Relaxed structures from a DFT study of B on Al's site next to C on N's site in AlN (P63mc)

They can include metastable forms and reference structures, such as a clean host or a free molecule. Learned potentials proposed many of the starting structures, and made any amorphous part.

A periodic cell (Al149BCN149, charge +2, net moment 1 μB), relaxed in r2SCAN:
300
Lattice="15.5355 0 0 -7.7677 13.4541 0 0 0 14.9367" pbc="T T T"
Al -0.019 1.798 0.008
Al 3.086 1.801 0.001
Al 1.538 4.493 0
Al 4.643 4.499 0.001
Al -3.113 7.179 -0.001
Al 3.094 7.19 0.008
Al 6.198 7.192 0.014
Al 9.316 7.18 0.005
Al -4.668 9.868 0.005
Al 7.75 9.876 0.038
Al -6.236 12.562 0.014
Al 4.608 9.849 0.164
Al 6.202 12.611 0.164
C 3.956 12.067 0.411
N 3.33 12.428 1.789
N -0.003 1.791 1.906
N 3.106 1.795 1.899
N 6.22 1.79 1.893
N 9.351 1.753 1.874
N 12.44 1.764 1.879
N -1.559 4.479 1.893
N 1.549 4.487 1.897
N 4.659 4.485 1.899
N 7.777 4.466 1.893
N 10.877 4.472 1.891
N -3.105 7.174 1.896
N 0.002 7.183 1.893
N 3.108 7.179 1.906
N 6.227 7.159 1.91
N 9.327 7.168 1.902
N -4.651 9.865 1.902
N -1.542 9.871 1.891
N 1.585 9.871 1.879
N 7.78 9.859 1.935
N -6.194 12.554 1.91
N -3.086 12.558 1.893
N 0.05 12.552 1.874
N 4.702 9.802 2.016
N 6.29 12.553 2.016
Al 10.915 0.866 2.448
Al 1.6 11.64 2.448
Al 1.56 0.897 2.497
Al 4.662 0.898 2.487
Al 7.774 0.893 2.48
Al 14.004 0.906 2.542
Al 0 3.591 2.489
Al 3.105 3.589 2.49
Al 6.214 3.585 2.487
Al 9.332 3.569 2.479
Al 12.428 3.579 2.477
Al -1.553 6.278 2.483
Al 1.55 6.277 2.489
Al 4.663 6.272 2.497
Al 7.782 6.258 2.492
Al 10.881 6.27 2.487
Al 3.11 8.946 2.542
Al -3.097 8.967 2.487
Al 0.008 8.973 2.477
Al 9.343 8.956 2.502
Al -4.636 11.657 2.492
Al -1.533 11.66 2.479
Al 6.262 8.92 2.553
Al 4.796 11.582 2.6
Al 7.834 11.643 2.553
N 1.558 0.895 4.395
N 4.665 0.896 4.385
N 7.774 0.893 4.371
N 10.89 0.852 4.35
N 13.992 0.893 4.427
N 0.001 3.586 4.388
N 3.107 3.587 4.389
N 6.217 3.584 4.385
N 9.331 3.57 4.375
N 12.431 3.573 4.376
N -1.549 6.276 4.383
N 1.555 6.278 4.388
N 4.665 6.275 4.395
N 7.778 6.265 4.39
N 10.882 6.269 4.386
N -3.096 8.967 4.386
N 0.014 8.975 4.376
N 3.116 8.963 4.427
N 6.237 8.952 4.442
N 9.338 8.96 4.399
N 7.794 11.649 4.442
N -4.644 11.657 4.39
N -1.533 11.661 4.375
N 1.6 11.669 4.35
N 4.696 11.639 4.464
Al 0.016 1.801 4.992
Al 3.113 1.795 4.98
Al 6.216 1.792 4.971
Al 9.33 1.779 4.955
Al 12.431 1.789 4.975
Al -1.553 4.482 4.974
Al 1.554 4.484 4.98
Al 4.662 4.479 4.98
Al 7.775 4.472 4.974
Al 10.879 4.478 4.97
Al 6.226 7.149 4.998
Al -3.102 7.172 4.976
Al 0.002 7.175 4.974
Al 3.108 7.158 4.992
Al 9.331 7.165 4.984
Al 4.679 9.839 5.029
Al -4.647 9.863 4.984
Al -1.545 9.865 4.97
Al 1.559 9.866 4.975
Al 7.795 9.85 5.011
Al 3.135 12.541 5.012
Al -6.186 12.56 4.998
Al -3.093 12.557 4.974
Al 0.017 12.557 4.955
Al 6.247 12.555 5.029
N 0.006 1.799 6.887
N 3.107 1.796 6.881
N 6.213 1.794 6.87
N 9.324 1.79 6.855
N 12.424 1.796 6.871
N -1.556 4.484 6.876
N 1.551 4.486 6.88
N 4.658 4.484 6.881
N 7.768 4.48 6.873
N 10.875 4.483 6.871
N -3.107 7.175 6.876
N -0.001 7.177 6.876
N 3.106 7.167 6.887
N 6.216 7.161 6.891
N 9.323 7.171 6.884
N -4.657 9.867 6.884
N -1.552 9.867 6.871
N 1.549 9.869 6.871
N 4.666 9.863 6.938
N 7.78 9.859 6.901
N -6.201 12.562 6.891
N -3.103 12.559 6.873
N 0.004 12.557 6.855
N 3.118 12.551 6.922
N 6.219 12.554 6.938
Al 7.763 0.899 7.447
Al 1.559 0.901 7.478
Al 4.659 0.898 7.463
Al 10.871 0.917 7.455
Al 13.986 0.919 7.462
Al -0.001 3.595 7.471
Al 3.105 3.589 7.47
Al 6.212 3.588 7.463
Al 9.32 3.59 7.454
Al 12.426 3.595 7.464
Al -1.556 6.279 7.466
Al 1.547 6.275 7.471
Al 4.66 6.271 7.478
Al 7.773 6.27 7.474
Al 10.877 6.277 7.466
Al 6.236 8.948 7.472
Al -3.105 8.968 7.466
Al -0.008 8.967 7.464
Al 3.09 8.955 7.462
Al 9.335 8.961 7.48
Al -4.65 11.659 7.474
Al -1.556 11.66 7.454
Al 1.534 11.653 7.455
Al 4.671 11.654 7.506
Al 7.797 11.651 7.472
N 7.755 0.904 9.35
N 10.859 0.93 9.35
N 1.517 11.657 9.35
N 1.544 0.899 9.381
N 4.649 0.9 9.365
N 13.977 0.926 9.361
N -0.008 3.597 9.374
N 3.098 3.593 9.372
N 6.205 3.596 9.365
N 9.312 3.599 9.356
N 12.421 3.594 9.368
N -1.56 6.282 9.368
N 1.542 6.28 9.374
N 4.654 6.286 9.381
N 7.766 6.28 9.376
N 10.871 6.281 9.368
N -3.112 8.971 9.368
N -0.009 8.972 9.368
N 3.079 8.959 9.361
N 6.23 8.955 9.369
N 9.321 8.969 9.381
N -4.663 11.661 9.376
N -1.569 11.662 9.356
N 7.788 11.654 9.369
N 4.657 11.662 9.512
Al 6.196 1.804 9.945
Al 9.292 1.819 9.936
Al 4.656 9.772 9.897
Al -0.037 12.57 9.936
Al 3.02 12.607 9.863
Al 6.294 12.608 9.897
Al 0.001 1.813 9.964
Al 3.099 1.801 9.96
Al 12.42 1.812 9.952
Al -1.562 4.493 9.959
Al 1.545 4.489 9.962
Al 4.651 4.488 9.96
Al 7.757 4.49 9.955
Al 10.866 4.493 9.952
Al -3.113 7.179 9.957
Al -0.011 7.178 9.959
Al 3.091 7.164 9.964
Al 6.217 7.164 9.972
Al 9.32 7.175 9.964
Al -4.661 9.867 9.964
Al -1.565 9.87 9.952
Al 1.533 9.864 9.952
Al 7.775 9.862 9.97
Al -6.203 12.56 9.972
Al -3.117 12.563 9.955
Al 4.642 11.671 11.742
N 6.187 1.81 11.845
N 9.291 1.807 11.836
N 4.647 9.854 11.825
N -0.026 12.576 11.836
N 3.065 12.581 11.78
N 6.218 12.575 11.825
N -0.026 1.794 11.868
N 3.085 1.801 11.861
N 12.402 1.785 11.863
N -1.571 4.486 11.863
N 1.537 4.494 11.864
N 4.643 4.5 11.861
N 7.752 4.497 11.858
N 10.861 4.487 11.854
N -3.116 7.181 11.858
N -0.01 7.19 11.863
N 3.094 7.197 11.868
N 6.202 7.198 11.878
N 9.311 7.183 11.865
N -4.673 9.871 11.865
N -1.563 9.877 11.854
N 1.547 9.893 11.863
N 7.748 9.878 11.876
N -6.24 12.557 11.878
N -3.126 12.565 11.858
Al 4.639 0.907 12.443
Al 7.73 0.918 12.425
Al 10.832 0.906 12.38
Al -0.015 3.594 12.449
Al 3.092 3.596 12.449
Al 6.195 3.602 12.443
Al 9.303 3.601 12.436
Al 12.409 3.591 12.443
Al -1.565 6.285 12.447
Al 1.54 6.288 12.449
Al 10.866 6.284 12.445
Al -3.117 8.974 12.445
Al -0.013 8.984 12.443
Al -1.575 11.669 12.436
Al 1.524 11.692 12.38
Al 1.536 0.902 12.454
Al 13.961 0.898 12.451
Al 4.647 6.291 12.454
Al 7.757 6.29 12.452
Al 3.095 8.986 12.451
Al 6.199 8.989 12.471
Al 9.311 8.975 12.456
Al -4.676 11.663 12.452
Al 7.743 11.663 12.471
N 10.747 0.751 14.301
N 4.635 0.904 14.343
N 7.716 0.927 14.324
N 12.395 3.539 14.345
N -0.02 3.584 14.349
N 3.091 3.597 14.349
N 6.195 3.606 14.343
N 9.31 3.578 14.339
N -1.559 6.281 14.347
N 1.547 6.297 14.349
N 10.867 6.276 14.347
N -3.109 8.977 14.347
N 0.025 9.022 14.345
N -1.551 11.674 14.339
N 1.616 11.843 14.301
N 1.525 0.897 14.355
N 13.938 0.862 14.353
N 4.646 6.303 14.355
N 7.752 6.298 14.353
N 3.115 9.024 14.353
N 6.154 9.041 14.382
N 9.297 8.983 14.359
N -4.685 11.664 14.353
N 7.675 11.676 14.382
B 2.805 12.731 14.563
Al 12.38 1.736 14.924
Al 6.174 1.817 14.931
Al 9.256 1.793 14.918
Al -1.575 4.476 14.933
Al 7.753 4.492 14.932
Al 10.861 4.481 14.932
Al -0.003 7.198 14.933
Al -1.557 9.88 14.932
Al 1.579 9.937 14.924
Al -3.122 12.566 14.932
Al -0.032 12.614 14.918

A periodic cell (Al149BCN149, net moment 1 μB), relaxed in r2SCAN:
300
Lattice="15.5355 0 0 -7.7677 13.4541 0 0 0 14.9367" pbc="T T T"
Al 12.402 1.739 0.004
Al 0.006 1.809 0.001
Al 3.106 1.794 0.001
Al 6.208 1.797 0.005
Al 9.319 1.754 0.014
Al 1.549 4.486 0.002
Al 4.66 4.484 0.002
Al 7.771 4.475 0.001
Al 10.871 4.474 0.004
Al -3.109 7.176 0.002
Al 0.004 7.189 -0.001
Al 3.096 7.159 0.005
Al 6.21 7.175 0.001
Al 9.319 7.175 0.001
Al 4.605 9.842 0.004
Al -4.662 9.867 0
Al -1.546 9.874 0.005
Al 1.591 9.913 0.008
Al 7.753 9.872 -0.001
Al -3.096 12.558 0.001
Al 0.035 12.58 0.013
B 3.066 12.578 0.065
N 3.078 12.573 1.733
N -0.002 1.796 1.9
N 3.103 1.794 1.901
N 6.206 1.797 1.904
N 9.306 1.799 1.907
N 12.424 1.791 1.898
N -1.559 4.484 1.899
N 1.549 4.484 1.902
N 4.657 4.485 1.903
N 7.764 4.485 1.901
N 10.87 4.485 1.903
N -3.11 7.177 1.902
N -0.003 7.179 1.9
N 3.102 7.169 1.904
N 6.211 7.174 1.901
N 9.318 7.176 1.901
N -4.664 9.867 1.9
N -1.556 9.869 1.903
N 1.554 9.868 1.902
N 4.651 9.851 1.907
N 7.762 9.866 1.897
N -6.221 12.557 1.896
N -3.111 12.558 1.901
N -0.012 12.566 1.906
N 6.206 12.562 1.876
Al 10.863 0.887 2.44
Al 1.556 11.673 2.442
Al 4.629 11.669 2.412
Al 1.55 0.897 2.489
Al 4.656 0.897 2.492
Al 7.758 0.902 2.495
Al 13.976 0.901 2.482
Al -0.005 3.589 2.491
Al 3.103 3.588 2.491
Al 6.211 3.589 2.493
Al 9.317 3.588 2.491
Al 12.423 3.585 2.485
Al -1.556 6.279 2.488
Al 1.548 6.277 2.493
Al 4.657 6.278 2.492
Al 7.765 6.278 2.49
Al 10.872 6.279 2.491
Al -3.109 8.971 2.49
Al -0.001 8.974 2.487
Al 3.098 8.962 2.494
Al 6.21 8.968 2.488
Al 9.318 8.97 2.488
Al -4.665 11.661 2.488
Al -1.557 11.662 2.491
Al 7.758 11.659 2.478
N 4.643 11.669 4.339
N 1.55 0.897 4.389
N 4.658 0.897 4.393
N 7.762 0.899 4.392
N 10.87 0.885 4.355
N 13.98 0.896 4.38
N -0.004 3.588 4.391
N 3.104 3.588 4.392
N 6.212 3.589 4.393
N 9.32 3.588 4.391
N 12.425 3.586 4.387
N -1.555 6.279 4.39
N 1.55 6.279 4.393
N 4.658 6.279 4.393
N 7.765 6.279 4.391
N 10.873 6.279 4.392
N -3.109 8.97 4.391
N -0.002 8.972 4.388
N 3.102 8.967 4.39
N 6.211 8.971 4.388
N 9.319 8.97 4.389
N -4.664 11.661 4.389
N -1.555 11.661 4.391
N 1.561 11.668 4.357
N 7.76 11.661 4.38
Al -0.004 1.793 4.977
Al 3.104 1.794 4.98
Al 6.212 1.794 4.983
Al 9.322 1.79 4.967
Al 12.42 1.788 4.962
Al -1.558 4.484 4.979
Al 1.55 4.485 4.98
Al 4.658 4.485 4.981
Al 7.767 4.484 4.982
Al 10.873 4.484 4.98
Al -3.109 7.176 4.98
Al -0.003 7.178 4.98
Al 3.104 7.176 4.982
Al 6.212 7.177 4.979
Al 9.319 7.176 4.979
Al -4.663 9.867 4.979
Al -1.555 9.867 4.98
Al 1.552 9.874 4.966
Al 4.655 9.876 4.958
Al 7.764 9.868 4.975
Al -6.22 12.557 4.975
Al -3.109 12.557 4.981
Al 0.003 12.557 4.968
Al 3.105 12.558 4.969
Al 6.2 12.555 4.958
N -0.004 1.793 6.878
N 3.106 1.794 6.88
N 6.215 1.793 6.884
N 9.324 1.791 6.871
N 12.424 1.791 6.867
N -1.557 4.485 6.88
N 1.552 4.485 6.881
N 4.66 4.485 6.882
N 7.768 4.484 6.883
N 10.874 4.483 6.882
N -3.108 7.176 6.881
N -0.002 7.178 6.882
N 3.106 7.178 6.883
N 6.214 7.176 6.88
N 9.321 7.175 6.88
N -4.661 9.867 6.88
N -1.553 9.867 6.882
N 1.553 9.871 6.871
N 4.659 9.871 6.866
N 7.767 9.867 6.877
N -6.216 12.556 6.876
N -3.106 12.557 6.882
N 0.004 12.556 6.872
N 3.108 12.557 6.87
N 6.209 12.556 6.865
Al 1.552 0.897 7.466
Al 4.661 0.897 7.47
Al 7.772 0.895 7.469
Al 10.874 0.896 7.464
Al 13.976 0.896 7.462
Al -0.003 3.588 7.468
Al 3.106 3.588 7.469
Al 6.214 3.587 7.471
Al 9.322 3.583 7.47
Al 12.427 3.583 7.469
Al -1.554 6.279 7.471
Al 1.552 6.28 7.47
Al 4.66 6.279 7.469
Al 7.767 6.278 7.47
Al 10.874 6.277 7.47
Al -3.106 8.97 7.47
Al 0.003 8.973 7.471
Al 3.106 8.975 7.465
Al 6.211 8.972 7.463
Al 9.321 8.97 7.468
Al -4.66 11.66 7.468
Al -1.549 11.662 7.47
Al 1.554 11.661 7.466
Al 4.661 11.66 7.463
Al 7.765 11.661 7.462
N 1.554 0.897 9.366
N 4.662 0.897 9.371
N 7.774 0.894 9.375
N 10.876 0.894 9.364
N 13.978 0.898 9.368
N -0.001 3.59 9.368
N 3.107 3.588 9.369
N 6.215 3.587 9.371
N 9.323 3.58 9.374
N 12.428 3.581 9.373
N -1.553 6.279 9.373
N 1.553 6.281 9.37
N 4.661 6.279 9.369
N 7.769 6.277 9.372
N 10.876 6.277 9.371
N -3.104 8.97 9.371
N 0.007 8.975 9.375
N 3.108 8.976 9.373
N 6.213 8.97 9.368
N 9.322 8.969 9.369
N -4.657 11.661 9.369
N -1.545 11.663 9.374
N 1.559 11.662 9.366
N 4.667 11.66 9.366
N 7.77 11.661 9.365
Al 3.112 12.557 9.95
Al 0 1.796 9.953
Al 3.108 1.794 9.957
Al 6.218 1.792 9.959
Al 9.329 1.786 9.973
Al 12.421 1.788 9.971
Al -1.556 4.483 9.961
Al 1.553 4.486 9.957
Al 4.661 4.484 9.959
Al 7.77 4.481 9.961
Al 10.875 4.482 9.961
Al -3.107 7.176 9.961
Al 0.001 7.179 9.962
Al 3.107 7.177 9.957
Al 6.215 7.175 9.959
Al 9.322 7.174 9.959
Al -4.659 9.866 9.959
Al -1.55 9.868 9.962
Al 1.557 9.877 9.974
Al 4.663 9.868 9.959
Al 7.769 9.866 9.956
Al -6.21 12.558 9.955
Al -3.101 12.557 9.96
Al 0.012 12.555 9.973
Al 6.219 12.559 9.951
N 3.126 12.551 11.847
N 0.003 1.798 11.852
N 3.109 1.794 11.858
N 6.219 1.792 11.859
N 9.338 1.777 11.879
N 12.413 1.779 11.879
N -1.559 4.482 11.863
N 1.554 4.487 11.857
N 4.662 4.484 11.859
N 7.773 4.478 11.863
N 10.874 4.481 11.861
N -3.108 7.176 11.861
N 0.001 7.183 11.865
N 3.108 7.178 11.855
N 6.215 7.176 11.86
N 9.322 7.175 11.86
N -4.659 9.867 11.859
N -1.55 9.869 11.862
N 1.562 9.889 11.882
N 4.665 9.874 11.871
N 7.769 9.866 11.857
N -6.208 12.558 11.857
N -3.097 12.556 11.862
N 0.025 12.552 11.88
N 6.226 12.562 11.858
Al 1.555 0.899 12.445
Al 4.664 0.897 12.449
Al 13.986 0.909 12.447
Al 0 3.591 12.447
Al 3.107 3.589 12.448
Al 6.215 3.586 12.449
Al 1.554 6.28 12.448
Al 4.66 6.278 12.448
Al 7.769 6.275 12.449
Al 10.875 6.276 12.45
Al -3.103 8.971 12.45
Al 9.323 8.969 12.448
Al -4.654 11.661 12.448
Al 4.674 11.675 12.424
Al 7.777 11.659 12.444
Al 7.77 0.896 12.459
Al 10.875 0.852 12.508
Al 9.326 3.576 12.455
Al 12.422 3.578 12.455
Al -1.554 6.28 12.45
Al 0.007 8.981 12.457
Al 3.105 8.967 12.456
Al 6.217 8.968 12.454
Al -1.538 11.662 12.455
Al 1.597 11.684 12.505
N 1.553 0.9 14.345
N 4.659 0.898 14.348
N 13.998 0.935 14.337
N -0.001 3.595 14.346
N 3.104 3.588 14.349
N 6.212 3.588 14.349
N 1.546 6.273 14.347
N 4.657 6.276 14.348
N 7.767 6.274 14.349
N 3.083 8.932 14.345
N 9.314 8.973 14.349
N -4.657 11.662 14.348
N 7.752 11.668 14.341
N 10.84 0.733 14.43
N 7.753 0.905 14.353
N 9.328 3.561 14.354
N 12.411 3.555 14.354
N -1.555 6.279 14.351
N 10.873 6.274 14.35
N -3.103 8.973 14.35
N 0.02 9.001 14.356
N 6.196 8.977 14.351
N -1.525 11.668 14.354
N 1.683 11.77 14.428
C 4.413 11.778 14.495
Al -1.564 4.475 14.935
Al -6.217 12.56 14.933
Al 6.207 12.611 14.904

A periodic cell (Al149BCN149, charge -1), relaxed in r2SCAN:
300
Lattice="15.5355 0 0 -7.7677 13.4541 0 0 0 14.9367" pbc="T T T"
Al 9.337 1.739 0.008
Al 12.41 1.739 0.008
Al 0.004 1.793 0.004
Al 3.106 1.791 0.002
Al 6.208 1.793 0.004
Al -1.561 4.475 -0.001
Al 1.551 4.485 0.002
Al 4.661 4.485 0.002
Al 7.772 4.475 -0.001
Al 10.873 4.463 -0.001
Al -3.108 7.173 0.001
Al 0.004 7.185 0.001
Al 3.106 7.174 0.004
Al 6.207 7.185 0.001
Al 9.319 7.173 0.001
Al -4.662 9.867 0.002
Al -1.542 9.873 0.003
Al 1.589 9.897 0.008
Al 4.623 9.897 0.008
Al 7.753 9.873 0.003
Al -6.232 12.557 -0.001
Al -3.092 12.557 -0.001
Al 0.068 12.575 0.002
B 3.106 12.577 0.044
Al 6.143 12.575 0.002
N 3.106 12.516 1.736
N 0.01 1.796 1.905
N 3.106 1.793 1.904
N 6.202 1.796 1.905
N 9.288 1.807 1.924
N 12.459 1.807 1.924
N -1.551 4.489 1.902
N 1.553 4.484 1.904
N 4.658 4.484 1.904
N 7.763 4.489 1.902
N 10.873 4.484 1.902
N -3.108 7.176 1.902
N -0.001 7.175 1.902
N 3.106 7.169 1.904
N 6.212 7.175 1.902
N 9.32 7.176 1.902
N -4.662 9.865 1.902
N -1.554 9.865 1.902
N 1.553 9.852 1.904
N 4.658 9.852 1.904
N 7.766 9.865 1.902
N -6.217 12.555 1.9
N -3.107 12.555 1.9
N 0.001 12.56 1.901
N 6.21 12.56 1.901
Al 10.873 0.873 2.355
Al 1.573 11.663 2.434
Al 4.639 11.663 2.434
Al 1.554 0.895 2.491
Al 4.658 0.895 2.491
Al 7.76 0.899 2.49
Al 13.987 0.899 2.49
Al -0.002 3.587 2.49
Al 3.106 3.586 2.491
Al 6.214 3.587 2.49
Al 9.317 3.585 2.488
Al 12.43 3.585 2.488
Al -1.554 6.278 2.488
Al 1.551 6.277 2.491
Al 4.66 6.277 2.491
Al 7.765 6.278 2.488
Al 10.873 6.275 2.487
Al -3.107 8.97 2.49
Al 0.001 8.969 2.488
Al 3.106 8.964 2.49
Al 6.21 8.969 2.488
Al 9.319 8.97 2.49
Al -4.662 11.66 2.487
Al -1.547 11.662 2.483
Al 7.759 11.662 2.483
N 10.873 0.879 4.322
N 1.554 0.895 4.393
N 4.657 0.895 4.393
N 7.757 0.894 4.389
N 13.99 0.894 4.389
N -0.001 3.588 4.392
N 3.106 3.587 4.393
N 6.212 3.588 4.392
N 9.32 3.593 4.391
N 12.427 3.593 4.391
N -1.554 6.28 4.391
N 1.552 6.278 4.393
N 4.66 6.278 4.393
N 7.766 6.28 4.391
N 10.873 6.281 4.39
N -3.108 8.97 4.392
N -0.002 8.969 4.39
N 3.106 8.964 4.389
N 6.214 8.969 4.39
N 9.32 8.97 4.392
N -4.662 11.66 4.39
N -1.555 11.658 4.386
N 1.561 11.662 4.354
N 4.651 11.662 4.354
N 7.767 11.658 4.386
Al 9.33 1.783 4.939
Al 12.417 1.783 4.939
Al -0.002 1.792 4.98
Al 3.106 1.792 4.982
Al 6.213 1.792 4.98
Al -1.557 4.483 4.979
Al 1.551 4.484 4.981
Al 4.66 4.484 4.981
Al 7.768 4.483 4.979
Al 10.873 4.485 4.976
Al -3.108 7.175 4.979
Al -0.001 7.177 4.981
Al 3.106 7.176 4.982
Al 6.213 7.177 4.981
Al 9.32 7.175 4.979
Al -4.662 9.866 4.98
Al -1.554 9.867 4.978
Al 1.555 9.872 4.962
Al 4.656 9.872 4.962
Al 7.765 9.867 4.978
Al -6.218 12.555 4.979
Al -3.106 12.555 4.979
Al 0.006 12.554 4.96
Al 3.106 12.562 4.952
Al 6.206 12.554 4.96
N -0.001 1.793 6.88
N 3.106 1.793 6.883
N 6.213 1.793 6.88
N 9.323 1.791 6.852
N 12.424 1.791 6.852
N -1.554 4.485 6.879
N 1.552 4.485 6.882
N 4.659 4.485 6.882
N 7.765 4.485 6.879
N 10.873 4.486 6.876
N -3.108 7.176 6.881
N -0.001 7.177 6.882
N 3.106 7.177 6.883
N 6.213 7.177 6.882
N 9.32 7.176 6.881
N -4.662 9.866 6.882
N -1.554 9.867 6.881
N 1.553 9.867 6.866
N 4.659 9.867 6.866
N 7.765 9.867 6.881
N -6.217 12.555 6.881
N -3.107 12.555 6.881
N 0 12.554 6.863
N 3.106 12.556 6.856
N 6.211 12.554 6.863
Al 10.873 0.897 7.449
Al 1.55 0.896 7.471
Al 4.661 0.896 7.471
Al 7.774 0.894 7.457
Al 13.973 0.894 7.457
Al -0.003 3.587 7.47
Al 3.106 3.587 7.471
Al 6.214 3.587 7.47
Al 9.321 3.581 7.458
Al 12.426 3.581 7.458
Al -1.555 6.278 7.471
Al 1.552 6.279 7.472
Al 4.659 6.279 7.472
Al 7.766 6.278 7.471
Al 10.873 6.277 7.47
Al -3.107 8.97 7.471
Al 0.003 8.973 7.469
Al 3.106 8.975 7.467
Al 6.208 8.973 7.469
Al 9.318 8.97 7.471
Al -4.662 11.661 7.472
Al -1.549 11.662 7.47
Al 1.553 11.661 7.456
Al 4.658 11.661 7.456
Al 7.76 11.662 7.47
N 10.873 0.897 9.342
N 1.551 11.659 9.349
N 4.661 11.659 9.349
N 1.551 0.896 9.371
N 4.66 0.896 9.371
N 7.77 0.893 9.361
N 13.977 0.893 9.361
N -0.002 3.587 9.369
N 3.106 3.588 9.371
N 6.214 3.587 9.369
N 9.32 3.585 9.359
N 12.427 3.585 9.359
N -1.554 6.279 9.372
N 1.552 6.28 9.372
N 4.659 6.28 9.372
N 7.765 6.279 9.372
N 10.873 6.279 9.37
N -3.107 8.971 9.372
N 0.004 8.973 9.372
N 3.106 8.975 9.372
N 6.208 8.973 9.372
N 9.318 8.971 9.372
N -4.662 11.661 9.374
N -1.549 11.663 9.373
N 7.76 11.663 9.373
Al 3.106 12.559 9.939
Al -0.008 1.79 9.958
Al 3.106 1.792 9.961
Al 6.22 1.79 9.958
Al 9.328 1.788 9.96
Al 12.419 1.788 9.96
Al -1.559 4.481 9.96
Al 1.551 4.484 9.961
Al 4.661 4.484 9.961
Al 7.771 4.481 9.96
Al 10.873 4.479 9.957
Al -3.109 7.175 9.962
Al -0.001 7.179 9.963
Al 3.106 7.181 9.96
Al 6.212 7.179 9.963
Al 9.32 7.175 9.962
Al -4.662 9.867 9.962
Al -1.551 9.869 9.963
Al 1.555 9.88 9.971
Al 4.656 9.88 9.971
Al 7.762 9.869 9.963
Al -6.22 12.557 9.964
Al -3.104 12.557 9.964
Al 0.013 12.557 9.97
Al 6.199 12.557 9.97
N 9.325 1.791 11.848
N 12.422 1.791 11.848
N 3.106 12.548 11.804
N -0.004 1.792 11.856
N 3.106 1.792 11.86
N 6.215 1.792 11.856
N -1.557 4.484 11.86
N 1.552 4.485 11.86
N 4.66 4.485 11.86
N 7.769 4.484 11.86
N 10.873 4.483 11.856
N -3.109 7.177 11.861
N 0 7.182 11.863
N 3.106 7.179 11.859
N 6.212 7.181 11.863
N 9.32 7.177 11.861
N -4.662 9.866 11.862
N -1.552 9.868 11.862
N 1.556 9.884 11.875
N 4.655 9.884 11.875
N 7.764 9.868 11.862
N -6.222 12.554 11.865
N -3.102 12.554 11.865
N 0.02 12.553 11.876
N 6.191 12.554 11.876
Al -0.005 3.585 12.449
Al 6.216 3.585 12.449
Al 1.548 0.897 12.451
Al 4.664 0.897 12.451
Al 7.779 0.901 12.46
Al 10.873 0.853 12.512
Al 13.968 0.901 12.46
Al 3.106 3.587 12.45
Al 9.325 3.571 12.454
Al 12.422 3.571 12.454
Al -1.554 6.277 12.451
Al 1.553 6.28 12.45
Al 4.659 6.28 12.45
Al 7.766 6.277 12.451
Al 10.873 6.273 12.451
Al -3.105 8.971 12.451
Al 0.008 8.981 12.455
Al 3.106 8.975 12.456
Al 6.204 8.981 12.455
Al 9.317 8.971 12.451
Al -4.662 11.661 12.452
Al -1.537 11.664 12.457
Al 1.602 11.689 12.5
Al 4.61 11.689 12.5
Al 7.748 11.664 12.457
N 1.558 0.896 14.349
N 4.654 0.896 14.349
N 0.002 3.589 14.349
N 6.209 3.589 14.349
N 1.553 6.278 14.349
N 4.659 6.278 14.349
N 7.734 0.903 14.35
N 14.012 0.903 14.35
N 3.106 3.588 14.351
N 9.319 3.573 14.351
N 12.428 3.573 14.351
N -1.551 6.281 14.35
N 7.762 6.281 14.35
N 10.873 6.273 14.351
N -3.103 8.973 14.352
N 0.018 8.988 14.354
N 3.106 8.955 14.351
N 6.193 8.988 14.354
N 9.315 8.973 14.352
N -4.662 11.662 14.352
N -1.519 11.665 14.356
N 1.701 11.714 14.419
N 4.511 11.714 14.419
N 7.73 11.665 14.356
C 10.873 0.664 14.457
